Relaxed structures from a DFT study of an adlayer of CH3 on Si/Ti-terminated C54-TiSi2(131) (axes a < b < c)

They can include metastable forms and reference structures, such as a clean host or a free molecule. Learned potentials proposed many of the starting structures, and made any amorphous part.

A slab (C6H18Si48Ti24), relaxed in rev-vdW-DF2 with the first 36 atoms held:
96
Lattice="11.2998 0 0 -0.3276 9.7828 0 0 0 25" pbc="T T F"
Ti 2.534 0.134 6.02
Si -0.004 1.211 6
Si 8.731 2.317 6.04
Ti 6.192 3.394 6.02
Si 3.653 4.472 6
Si 1.088 5.578 6.04
Ti 9.849 6.655 6.02
Si 7.311 7.733 6
Si 4.746 8.839 6.04
Si 6.667 0.95 6.575
Si 4.103 2.057 6.615
Ti 1.564 3.134 6.596
Si 10.325 4.211 6.575
Si 7.76 5.317 6.615
Ti 5.221 6.395 6.596
Si 2.682 7.472 6.575
Si 0.117 8.578 6.615
Ti 8.879 9.656 6.596
Si 4.083 0.167 8.302
Si 1.518 1.274 8.342
Ti 10.279 2.351 8.322
Si 7.74 3.428 8.302
Si 5.175 4.535 8.342
Ti 2.636 5.612 8.322
Si 0.098 6.689 8.302
Si 8.832 7.796 8.342
Ti 6.294 8.873 8.322
Si 8.189 1.013 8.918
Ti 5.651 2.09 8.898
Si 3.112 3.168 8.878
Si 0.547 4.274 8.918
Ti 9.308 5.351 8.898
Si 6.769 6.428 8.878
Si 4.204 7.535 8.918
Ti 1.666 8.612 8.898
Si 10.427 9.69 8.878
Si 0.517 2.393 10.614
Ti 6.689 4.573 10.648
Si 4.17 5.677 10.643
Ti 10.361 7.832 10.605
Si 7.844 8.923 10.615
Si 5.601 0.258 10.671
Ti 3.051 1.306 10.655
Si 9.234 3.504 10.658
Si 1.618 6.751 10.664
Si 3.2 8.648 11.147
Si 7.205 2.145 11.181
Si 10.827 5.404 11.16
Si 8.272 6.497 11.243
Si 0.616 9.774 11.207
Ti 9.732 1.068 11.286
Si 4.583 3.263 11.294
Ti 5.755 7.605 11.339
Ti 2.074 4.286 11.359
Ti 10.806 3.566 12.833
Si 0.519 7.885 12.819
Ti 7.201 0.303 12.899
Si 4.597 1.34 12.887
Si 8.264 4.594 12.918
Si 9.404 8.952 12.901
Si 2.008 2.326 12.973
Si 5.699 5.706 12.968
Ti 3.14 6.942 12.99
Ti 6.175 3.285 13.441
Si 1.017 5.55 13.368
Ti 9.835 6.501 13.442
Si 7.484 7.588 13.439
Si 8.643 2.276 13.505
Si 3.723 4.427 13.537
Si 4.778 8.838 13.493
Ti 2.247 9.635 13.483
Si 11.246 1.136 13.593
H 10.892 3.821 14.922
C 0.081 4.843 14.942
H 6.912 0.115 15.122
C 2.451 8.092 15.113
C 5.615 9.33 15.185
C 4.21 3.803 15.31
H 3.03 7.145 15.258
C 7.959 7.114 15.264
H 5.13 3.149 15.373
H 10.612 5.526 15.383
H 8.889 6.492 15.387
C 11.21 0.785 15.49
H 1.455 7.898 15.547
H 5.252 0.232 15.702
H 3.427 3.156 15.736
H 0.845 4.76 15.733
H 7.184 6.476 15.716
H 10.161 0.7 15.817
H 5.813 8.459 15.825
H 2.97 8.829 15.764
H 0.092 9.629 15.757
H 8.123 8.018 15.868
H 0.381 1.62 16.035
H 4.393 4.664 15.971

A slab (C8H24Si48Ti24), relaxed in rev-vdW-DF2 with the first 36 atoms held:
104
Lattice="11.2998 0 0 -0.3276 9.7828 0 0 0 25" pbc="T T F"
Ti 2.534 0.134 6.02
Si -0.004 1.211 6
Si 8.731 2.317 6.04
Ti 6.192 3.394 6.02
Si 3.653 4.472 6
Si 1.088 5.578 6.04
Ti 9.849 6.655 6.02
Si 7.311 7.733 6
Si 4.746 8.839 6.04
Si 6.667 0.95 6.575
Si 4.103 2.057 6.615
Ti 1.564 3.134 6.596
Si 10.325 4.211 6.575
Si 7.76 5.317 6.615
Ti 5.221 6.395 6.596
Si 2.682 7.472 6.575
Si 0.117 8.578 6.615
Ti 8.879 9.656 6.596
Si 4.083 0.167 8.302
Si 1.518 1.274 8.342
Ti 10.279 2.351 8.322
Si 7.74 3.428 8.302
Si 5.175 4.535 8.342
Ti 2.636 5.612 8.322
Si 0.098 6.689 8.302
Si 8.832 7.796 8.342
Ti 6.294 8.873 8.322
Si 8.189 1.013 8.918
Ti 5.651 2.09 8.898
Si 3.112 3.168 8.878
Si 0.547 4.274 8.918
Ti 9.308 5.351 8.898
Si 6.769 6.428 8.878
Si 4.204 7.535 8.918
Ti 1.666 8.612 8.898
Si 10.427 9.69 8.878
Si 0.517 2.417 10.642
Ti 6.7 4.575 10.611
Si 4.2 5.653 10.607
Ti 10.379 7.828 10.622
Si 7.821 8.905 10.592
Si 5.577 0.251 10.675
Ti 3.038 1.31 10.665
Si 9.255 3.502 10.661
Si 1.608 6.764 10.654
Si 7.174 2.149 11.143
Si 10.821 5.403 11.155
Si 8.255 6.52 11.223
Si 3.187 8.657 11.182
Si 0.613 9.775 11.247
Ti 9.708 1.043 11.3
Si 4.605 3.228 11.279
Ti 2.086 4.349 11.385
Ti 5.734 7.597 11.379
Ti 7.19 0.298 12.806
Si 8.16 4.622 12.825
Si 9.382 8.881 12.848
Si 4.653 1.241 12.917
Si 5.737 5.663 12.939
Ti 3.217 6.809 12.851
Si 0.588 7.926 12.909
Si 1.945 2.393 12.974
Ti 10.782 3.711 12.986
Si 8.661 2.315 13.334
Ti 6.172 3.212 13.436
Si 3.805 4.299 13.437
Si 1.094 5.642 13.493
Ti 9.858 6.404 13.514
Si 7.417 7.645 13.507
Ti 2.535 0.039 13.618
Si 11.154 1.126 13.573
Si 4.727 8.713 13.729
H 7.363 0.555 14.909
C 7.678 1.641 14.899
H 10.766 3.781 15.143
C 10.192 4.749 15.124
H 2.946 6.626 15.077
C 1.953 6.106 15.177
H 6.782 2.212 15.257
C 4.24 3.817 15.259
C 7.964 7.155 15.305
C 10.851 0.694 15.436
H 5.168 3.193 15.38
H 9.023 6.824 15.444
H 9.826 0.321 15.57
H 9.216 4.511 15.582
C 5.008 8.377 15.632
C 2.74 0.482 15.72
H 8.377 1.723 15.746
H 3.465 3.179 15.709
H 7.357 6.346 15.735
H 1.309 6.824 15.709
H 2.135 5.234 15.82
H 10.754 5.38 15.839
H 5.485 7.399 15.772
H -0.099 9.675 15.754
H 4.405 4.718 15.868
H 7.892 8.056 15.934
H 3.759 0.723 16.057
H 2.077 1.289 16.067
H 11.01 1.567 16.089
H 4.04 8.351 16.147
H 5.629 9.141 16.128
H 2.099 9.337 16.244

A slab (C8H24Si48Ti24), relaxed in rev-vdW-DF2 with the first 36 atoms held:
104
Lattice="11.2998 0 0 -0.3276 9.7828 0 0 0 25" pbc="T T F"
Ti 2.534 0.134 6.02
Si -0.004 1.211 6
Si 8.731 2.317 6.04
Ti 6.192 3.394 6.02
Si 3.653 4.472 6
Si 1.088 5.578 6.04
Ti 9.849 6.655 6.02
Si 7.311 7.733 6
Si 4.746 8.839 6.04
Si 6.667 0.95 6.575
Si 4.103 2.057 6.615
Ti 1.564 3.134 6.596
Si 10.325 4.211 6.575
Si 7.76 5.317 6.615
Ti 5.221 6.395 6.596
Si 2.682 7.472 6.575
Si 0.117 8.578 6.615
Ti 8.879 9.656 6.596
Si 4.083 0.167 8.302
Si 1.518 1.274 8.342
Ti 10.279 2.351 8.322
Si 7.74 3.428 8.302
Si 5.175 4.535 8.342
Ti 2.636 5.612 8.322
Si 0.098 6.689 8.302
Si 8.832 7.796 8.342
Ti 6.294 8.873 8.322
Si 8.189 1.013 8.918
Ti 5.651 2.09 8.898
Si 3.112 3.168 8.878
Si 0.547 4.274 8.918
Ti 9.308 5.351 8.898
Si 6.769 6.428 8.878
Si 4.204 7.535 8.918
Ti 1.666 8.612 8.898
Si 10.427 9.69 8.878
Si 0.509 2.432 10.634
Ti 6.696 4.567 10.625
Si 4.2 5.668 10.623
Si 1.598 6.768 10.639
Ti 10.362 7.815 10.595
Si 7.814 8.898 10.597
Si 5.585 0.255 10.682
Ti 3.05 1.301 10.65
Si 9.255 3.498 10.67
Si 3.197 8.651 11.144
Si 0.903 0.013 11.245
Si 7.178 2.144 11.194
Si 10.818 5.397 11.169
Ti 9.713 1.033 11.299
Si 4.61 3.243 11.267
Si 8.243 6.503 11.259
Ti 2.093 4.37 11.358
Ti 5.718 7.61 11.438
Ti 7.204 0.285 12.834
Si 8.201 4.564 12.813
Si 0.576 7.858 12.799
Si 2.028 2.412 12.878
Ti 3.197 6.849 12.868
Si 9.395 8.86 12.859
Si 4.629 1.333 12.956
Ti 10.788 3.678 12.998
Si 5.674 5.63 12.969
Ti 2.481 0.025 13.362
Si 0.052 1.158 13.491
Si 8.746 2.154 13.484
Si 3.671 4.266 13.527
Si 1.096 5.633 13.517
Ti 9.852 6.376 13.534
Si 7.401 7.613 13.511
Ti 6.221 3.266 13.623
Si 4.631 8.839 13.757
H 7.457 0.336 14.953
C 8.322 1.054 15.049
C 10.224 4.774 15.144
H 2.892 6.809 15.062
C 0.637 0.502 15.235
H 10.787 3.798 15.161
C 1.872 6.338 15.17
C 7.805 7.15 15.34
H 1.246 9.652 15.283
H 9.172 0.435 15.371
C 3.433 3.764 15.386
H 8.801 6.677 15.507
H 1.213 7.144 15.528
H 3.953 2.818 15.582
H 2.36 3.591 15.571
H 9.256 4.54 15.614
C 6.536 3.633 15.728
C 4.794 8.837 15.701
H 10.862 9.613 15.684
H 10.799 5.407 15.847
H 7.088 6.426 15.752
H 0.815 1.362 15.899
H 8.029 1.722 15.867
H 1.988 5.591 15.962
H 7.815 8.065 15.952
H 7.571 3.746 16.083
H 3.811 4.524 16.084
H 5.967 4.493 16.113
H 5.233 7.892 16.055
H 3.789 8.915 16.149
H 5.398 9.672 16.089
H 6.114 2.727 16.213

A slab (C8H24Si48Ti24), relaxed in rev-vdW-DF2 with the first 36 atoms held:
104
Lattice="11.2998 0 0 -0.3276 9.7828 0 0 0 25" pbc="T T F"
Ti 2.534 0.134 6.02
Si -0.004 1.211 6
Si 8.731 2.317 6.04
Ti 6.192 3.394 6.02
Si 3.653 4.472 6
Si 1.088 5.578 6.04
Ti 9.849 6.655 6.02
Si 7.311 7.733 6
Si 4.746 8.839 6.04
Si 6.667 0.95 6.575
Si 4.103 2.057 6.615
Ti 1.564 3.134 6.596
Si 10.325 4.211 6.575
Si 7.76 5.317 6.615
Ti 5.221 6.395 6.596
Si 2.682 7.472 6.575
Si 0.117 8.578 6.615
Ti 8.879 9.656 6.596
Si 4.083 0.167 8.302
Si 1.518 1.274 8.342
Ti 10.279 2.351 8.322
Si 7.74 3.428 8.302
Si 5.175 4.535 8.342
Ti 2.636 5.612 8.322
Si 0.098 6.689 8.302
Si 8.832 7.796 8.342
Ti 6.294 8.873 8.322
Si 8.189 1.013 8.918
Ti 5.651 2.09 8.898
Si 3.112 3.168 8.878
Si 0.547 4.274 8.918
Ti 9.308 5.351 8.898
Si 6.769 6.428 8.878
Si 4.204 7.535 8.918
Ti 1.666 8.612 8.898
Si 10.427 9.69 8.878
Ti 3.063 1.31 10.629
Si 0.523 2.395 10.597
Si 9.227 3.502 10.643
Ti 6.686 4.57 10.64
Si 4.155 5.672 10.65
Ti 10.354 7.821 10.609
Si 7.853 8.927 10.616
Si 5.597 0.238 10.665
Si 1.608 6.752 10.663
Si 3.18 8.659 11.148
Si 7.168 2.138 11.182
Si 4.597 3.253 11.236
Si 10.812 5.389 11.17
Si 0.617 9.769 11.206
Si 8.249 6.492 11.263
Ti 9.737 1.091 11.381
Ti 2.052 4.316 11.384
Ti 5.745 7.59 11.379
Ti 10.817 3.492 12.821
Si 8.271 4.545 12.841
Si 0.545 7.829 12.771
Ti 7.217 0.309 12.888
Si 4.567 1.397 12.893
Si 2.082 2.357 12.912
Si 5.604 5.625 12.971
Ti 3.136 6.963 12.975
Si 9.402 8.924 12.959
Si 0.151 1.01 13.449
Si 7.452 7.564 13.411
Ti 9.817 6.489 13.479
Si 4.775 8.893 13.47
Ti 2.228 9.645 13.504
Si 8.672 2.264 13.618
Ti 6.208 3.254 13.619
Si 3.541 4.377 13.625
Si 0.925 5.569 13.581
H 10.732 3.239 14.98
H 6.97 0.131 15.056
H 3.191 7.081 15.146
C 2.675 8.081 15.126
C 5.655 9.368 15.141
C 9.695 2.856 15.169
C 7.833 6.984 15.222
C 0.593 0.604 15.29
H 8.633 6.202 15.313
H 1.554 0.06 15.44
C 0.3 5.732 15.437
C 3.232 4.082 15.508
H 9.135 3.67 15.649
H 10.623 6.269 15.556
H 6.965 6.441 15.63
H 1.716 7.91 15.634
H 5.334 0.294 15.679
H 2.153 3.998 15.697
H 3.705 3.151 15.84
C 6.368 3.3 15.755
H 5.851 8.499 15.783
H 3.291 8.702 15.799
H 10.812 9.732 15.756
H 0.705 1.536 15.863
H 9.835 2.036 15.888
H 0.156 4.77 15.941
H 8.101 7.83 15.873
H 5.654 2.49 16.012
H 0.998 6.335 16.033
H 3.632 4.912 16.112
H 5.98 4.227 16.212
H 7.313 3.047 16.253

A slab (C8H24Si48Ti24), relaxed in rev-vdW-DF2 with the first 36 atoms held:
104
Lattice="11.2998 0 0 -0.3276 9.7828 0 0 0 25" pbc="T T F"
Ti 2.534 0.134 6.02
Si -0.004 1.211 6
Si 8.731 2.317 6.04
Ti 6.192 3.394 6.02
Si 3.653 4.472 6
Si 1.088 5.578 6.04
Ti 9.849 6.655 6.02
Si 7.311 7.733 6
Si 4.746 8.839 6.04
Si 6.667 0.95 6.575
Si 4.103 2.057 6.615
Ti 1.564 3.134 6.596
Si 10.325 4.211 6.575
Si 7.76 5.317 6.615
Ti 5.221 6.395 6.596
Si 2.682 7.472 6.575
Si 0.117 8.578 6.615
Ti 8.879 9.656 6.596
Si 4.083 0.167 8.302
Si 1.518 1.274 8.342
Ti 10.279 2.351 8.322
Si 7.74 3.428 8.302
Si 5.175 4.535 8.342
Ti 2.636 5.612 8.322
Si 0.098 6.689 8.302
Si 8.832 7.796 8.342
Ti 6.294 8.873 8.322
Si 8.189 1.013 8.918
Ti 5.651 2.09 8.898
Si 3.112 3.168 8.878
Si 0.547 4.274 8.918
Ti 9.308 5.351 8.898
Si 6.769 6.428 8.878
Si 4.204 7.535 8.918
Ti 1.666 8.612 8.898
Si 10.427 9.69 8.878
Ti 3.057 1.326 10.611
Si 0.544 2.428 10.618
Ti 6.723 4.549 10.599
Si 4.155 5.642 10.592
Si 7.797 8.926 10.623
Si 5.599 0.242 10.671
Si 9.257 3.508 10.661
Si 1.582 6.798 10.693
Ti 10.319 7.87 10.773
Si 0.681 9.733 11.118
Si 7.183 2.127 11.16
Si 4.608 3.26 11.239
Si 10.825 5.417 11.169
Si 3.212 8.663 11.168
Ti 9.725 1.052 11.287
Si 8.197 6.513 11.33
Ti 5.716 7.547 11.32
Ti 2.06 4.373 11.386
Si 4.551 1.312 12.787
Si 5.689 5.544 12.814
Ti 3.199 6.812 12.838
Ti 10.845 3.584 12.865
Si 8.274 4.546 12.87
Si 0.723 7.798 12.884
Ti 7.082 0.418 12.981
Si 2.152 2.481 12.956
Si 0.193 1.034 13.086
Si 9.208 9.075 13.219
Si 8.791 2.247 13.48
Ti 6.219 3.1 13.536
Ti 9.766 6.591 13.454
Si 7.266 7.668 13.462
Si 4.709 8.703 13.474
Ti 2.493 0.061 13.594
Si 3.709 4.382 13.566
Si 0.957 5.554 13.809
H 10.699 3.285 15.014
H 3.39 6.919 14.953
C 9.892 8.682 15.048
H 7.011 0.516 15.145
C 9.785 2.628 15.115
C 4.181 7.714 15.074
C 6.502 1.521 15.15
C 7.531 6.827 15.204
H 8.469 6.215 15.297
H 10.218 7.636 15.304
H 10.785 9.273 15.281
C 4.143 3.949 15.396
H 6.746 6.082 15.392
H 5.156 3.508 15.537
H 5.028 7.199 15.546
H 5.523 1.33 15.625
H 10.132 1.716 15.623
C 2.263 0.4 15.709
H 3.449 3.21 15.823
H 9.127 3.193 15.794
C 1.137 5.585 15.751
H 3.754 8.422 15.796
H 9.084 8.931 15.752
H 7.115 2.111 15.859
H 4.139 4.868 16.003
H 7.551 7.569 16.017
H 3.258 0.701 16.096
H 1.538 1.15 16.062
H 1.669 4.692 16.114
H 1.657 6.48 16.128
H 0.133 5.559 16.204
H 1.674 9.216 16.185

A slab (C9H27Si48Ti24), relaxed in rev-vdW-DF2 with the first 36 atoms held:
108
Lattice="11.2998 0 0 -0.3276 9.7828 0 0 0 25" pbc="T T F"
Ti 2.534 0.134 6.02
Si -0.004 1.211 6
Si 8.731 2.317 6.04
Ti 6.192 3.394 6.02
Si 3.653 4.472 6
Si 1.088 5.578 6.04
Ti 9.849 6.655 6.02
Si 7.311 7.733 6
Si 4.746 8.839 6.04
Si 6.667 0.95 6.575
Si 4.103 2.057 6.615
Ti 1.564 3.134 6.596
Si 10.325 4.211 6.575
Si 7.76 5.317 6.615
Ti 5.221 6.395 6.596
Si 2.682 7.472 6.575
Si 0.117 8.578 6.615
Ti 8.879 9.656 6.596
Si 4.083 0.167 8.302
Si 1.518 1.274 8.342
Ti 10.279 2.351 8.322
Si 7.74 3.428 8.302
Si 5.175 4.535 8.342
Ti 2.636 5.612 8.322
Si 0.098 6.689 8.302
Si 8.832 7.796 8.342
Ti 6.294 8.873 8.322
Si 8.189 1.013 8.918
Ti 5.651 2.09 8.898
Si 3.112 3.168 8.878
Si 0.547 4.274 8.918
Ti 9.308 5.351 8.898
Si 6.769 6.428 8.878
Si 4.204 7.535 8.918
Ti 1.666 8.612 8.898
Si 10.427 9.69 8.878
Si 0.509 2.411 10.621
Si 9.223 3.504 10.636
Ti 6.68 4.573 10.624
Ti 10.361 7.798 10.575
Si 7.839 8.931 10.591
Si 5.582 0.256 10.668
Si 4.14 5.677 10.657
Si 1.617 6.731 10.677
Ti 3.018 1.347 10.754
Si 3.192 8.655 11.132
Si 7.167 2.145 11.175
Si 4.602 3.266 11.227
Si 10.812 5.383 11.186
Si 8.249 6.502 11.224
Si 0.582 9.759 11.191
Ti 5.745 7.606 11.334
Ti 9.717 1.099 11.373
Ti 2.058 4.29 11.551
Si 4.667 1.349 12.828
Ti 10.798 3.491 12.837
Si 8.243 4.567 12.799
Si 0.52 7.856 12.767
Si 9.357 8.868 12.824
Ti 7.215 0.307 12.877
Si 5.664 5.663 12.921
Ti 3.123 6.991 13.001
Si 1.978 2.372 13.299
Si 7.416 7.554 13.404
Ti 2.239 9.648 13.434
Si -0.004 0.925 13.515
Ti 9.792 6.485 13.475
Si 4.809 8.851 13.516
Si 8.659 2.289 13.617
Ti 6.205 3.253 13.604
Si 0.893 5.599 13.584
Si 3.713 4.45 13.691
H 10.684 3.345 14.993
H 6.981 0.175 15.061
C 2.533 1.842 15.132
H 2.823 7.103 15.142
C 2.592 8.195 15.124
C 9.619 3.028 15.159
C 7.829 7.023 15.221
C 5.683 9.388 15.17
H 8.596 6.21 15.309
C 11.012 0.369 15.371
H 2.503 0.755 15.393
H 3.532 2.186 15.407
C 0.261 5.778 15.429
H 9.931 0.229 15.536
H 9.054 3.9 15.511
H -0.139 9.178 15.537
C 3.547 4.741 15.608
H 10.48 6.046 15.55
H 1.593 8.251 15.593
H 5.342 0.313 15.683
H 6.951 6.522 15.66
H 1.794 2.289 15.815
C 6.397 3.18 15.751
H 5.904 8.549 15.842
H 3.308 8.645 15.83
H 2.504 4.854 15.93
H 4.095 5.661 15.866
H 8.145 7.866 15.854
H 9.689 2.302 15.977
H 0.343 4.832 15.982
H 0.807 6.56 15.973
H 0.092 1.078 16.119
H 5.498 2.603 16.05
H 7.255 2.651 16.19
H 3.995 3.934 16.196
H 6.322 4.169 16.237

A slab (C9H27Si48Ti24), relaxed in rev-vdW-DF2 with the first 36 atoms held:
108
Lattice="11.2998 0 0 -0.3276 9.7828 0 0 0 25" pbc="T T F"
Ti 2.534 0.134 6.02
Si -0.004 1.211 6
Si 8.731 2.317 6.04
Ti 6.192 3.394 6.02
Si 3.653 4.472 6
Si 1.088 5.578 6.04
Ti 9.849 6.655 6.02
Si 7.311 7.733 6
Si 4.746 8.839 6.04
Si 6.667 0.95 6.575
Si 4.103 2.057 6.615
Ti 1.564 3.134 6.596
Si 10.325 4.211 6.575
Si 7.76 5.317 6.615
Ti 5.221 6.395 6.596
Si 2.682 7.472 6.575
Si 0.117 8.578 6.615
Ti 8.879 9.656 6.596
Si 4.083 0.167 8.302
Si 1.518 1.274 8.342
Ti 10.279 2.351 8.322
Si 7.74 3.428 8.302
Si 5.175 4.535 8.342
Ti 2.636 5.612 8.322
Si 0.098 6.689 8.302
Si 8.832 7.796 8.342
Ti 6.294 8.873 8.322
Si 8.189 1.013 8.918
Ti 5.651 2.09 8.898
Si 3.112 3.168 8.878
Si 0.547 4.274 8.918
Ti 9.308 5.351 8.898
Si 6.769 6.428 8.878
Si 4.204 7.535 8.918
Ti 1.666 8.612 8.898
Si 10.427 9.69 8.878
Si 0.513 2.424 10.639
Ti 6.689 4.574 10.615
Si 4.196 5.65 10.619
Si 1.606 6.761 10.648
Ti 10.374 7.822 10.6
Si 7.817 8.893 10.579
Si 5.577 0.245 10.677
Ti 3.053 1.308 10.658
Si 9.25 3.498 10.66
Si 0.938 0.001 11.214
Si 7.171 2.158 11.191
Si 10.821 5.401 11.153
Si 8.249 6.512 11.213
Si 3.184 8.659 11.184
Ti 9.707 1.036 11.29
Si 4.605 3.237 11.306
Ti 2.088 4.355 11.406
Ti 5.726 7.587 11.414
Ti 7.203 0.246 12.79
Si 8.174 4.612 12.789
Si 0.56 7.942 12.85
Si 9.372 8.858 12.813
Si 4.654 1.281 12.931
Si 1.935 2.357 12.92
Ti 3.202 6.827 12.857
Ti 10.779 3.715 12.993
Si 5.661 5.623 12.976
Si 8.673 2.267 13.347
Si 1.081 5.688 13.498
Ti 9.854 6.394 13.508
Si 7.434 7.589 13.518
Ti 2.534 0.024 13.601
Si 11.144 1.106 13.557
Ti 6.229 3.232 13.618
Si 3.69 4.247 13.556
Si 4.719 8.729 13.736
H 7.549 0.332 14.826
C 7.723 1.449 14.868
C 10.242 4.753 15.128
H 2.906 6.787 15.054
H 6.775 1.898 15.228
H 10.822 3.789 15.154
C 1.868 6.361 15.154
C 8.042 7.192 15.32
C 10.879 0.645 15.416
C 3.373 3.776 15.397
H 9.116 6.898 15.447
H 1.24 7.191 15.511
H 9.869 0.241 15.563
H 3.858 2.82 15.617
H 2.292 3.632 15.557
H 9.275 4.514 15.598
C 5.052 8.396 15.627
C 2.755 0.407 15.704
H 8.4 1.569 15.729
C 6.376 4.03 15.696
H -0.046 9.642 15.716
H 10.804 5.396 15.829
H 7.474 6.398 15.82
H 5.571 7.437 15.754
H 5.928 5.013 15.9
H 1.953 5.61 15.946
H 7.967 8.123 15.903
H 7.433 4.072 16.009
H 3.764 0.65 16.065
H 2.085 1.208 16.053
H 11.023 1.514 16.078
H 3.755 4.535 16.092
H 5.652 9.184 16.11
H 4.1 8.328 16.167
H 2.114 9.252 16.21
H 5.881 3.316 16.382

A slab (C9H27Si48Ti24), relaxed in rev-vdW-DF2 with the first 36 atoms held:
108
Lattice="11.2998 0 0 -0.3276 9.7828 0 0 0 25" pbc="T T F"
Ti 2.534 0.134 6.02
Si -0.004 1.211 6
Si 8.731 2.317 6.04
Ti 6.192 3.394 6.02
Si 3.653 4.472 6
Si 1.088 5.578 6.04
Ti 9.849 6.655 6.02
Si 7.311 7.733 6
Si 4.746 8.839 6.04
Si 6.667 0.95 6.575
Si 4.103 2.057 6.615
Ti 1.564 3.134 6.596
Si 10.325 4.211 6.575
Si 7.76 5.317 6.615
Ti 5.221 6.395 6.596
Si 2.682 7.472 6.575
Si 0.117 8.578 6.615
Ti 8.879 9.656 6.596
Si 4.083 0.167 8.302
Si 1.518 1.274 8.342
Ti 10.279 2.351 8.322
Si 7.74 3.428 8.302
Si 5.175 4.535 8.342
Ti 2.636 5.612 8.322
Si 0.098 6.689 8.302
Si 8.832 7.796 8.342
Ti 6.294 8.873 8.322
Si 8.189 1.013 8.918
Ti 5.651 2.09 8.898
Si 3.112 3.168 8.878
Si 0.547 4.274 8.918
Ti 9.308 5.351 8.898
Si 6.769 6.428 8.878
Si 4.204 7.535 8.918
Ti 1.666 8.612 8.898
Si 10.427 9.69 8.878
Ti 3.054 1.302 10.649
Si 0.511 2.419 10.631
Ti 6.69 4.569 10.614
Si 4.197 5.652 10.617
Ti 10.368 7.835 10.617
Si 7.82 8.898 10.589
Si 5.579 0.251 10.679
Si 9.252 3.499 10.664
Si 1.607 6.762 10.653
Si 10.821 5.406 11.149
Si 7.18 2.151 11.177
Si 8.245 6.509 11.25
Si 3.196 8.653 11.182
Si 0.622 9.777 11.207
Ti 9.716 1.037 11.287
Si 4.601 3.235 11.297
Ti 2.089 4.346 11.383
Ti 5.732 7.593 11.413
Ti 7.197 0.277 12.8
Si 8.18 4.572 12.787
Si 0.571 7.906 12.831
Si 4.649 1.27 12.924
Si 1.927 2.334 12.894
Ti 3.213 6.829 12.871
Si 9.429 8.893 12.888
Ti 10.771 3.711 12.984
Si 5.658 5.624 12.962
Si 8.704 2.193 13.403
Si 3.669 4.227 13.512
Si 1.093 5.654 13.481
Ti 9.851 6.375 13.512
Si 7.439 7.621 13.468
Si 11.21 1.116 13.635
Ti 6.206 3.257 13.602
Ti 2.2 9.746 13.584
Si 4.727 8.745 13.762
H 7.046 0.682 14.872
C 8.066 1.144 14.955
C 10.291 4.712 15.115
H 2.908 6.712 15.066
H 11.032 3.874 15.168
C 1.875 6.269 15.152
H 8.755 0.364 15.298
H 8.751 6.337 15.348
C 7.911 7.066 15.252
C 3.432 3.695 15.359
H 3.953 2.748 15.547
H 2.36 3.51 15.539
H 1.25 7.084 15.54
C 11.042 1.243 15.568
H 9.385 4.346 15.622
C 6.492 3.775 15.694
H 7.084 6.52 15.729
C 5.166 8.736 15.663
C 2.137 9.546 15.71
H 7.928 1.861 15.773
H 10.753 5.472 15.776
H 10.256 1.938 15.88
H 1.962 5.487 15.912
H 8.186 7.939 15.864
H 6.232 8.696 15.896
H 10.848 0.262 16.027
H 0.7 1.612 15.957
H 7.536 3.913 16.018
H 5.932 4.655 16.044
H 1.106 9.288 15.999
H 3.802 4.449 16.067
H 4.758 9.661 16.097
H 2.71 0.731 16.189
H 6.087 2.9 16.246
H 4.678 7.887 16.167
H 2.782 8.784 16.158
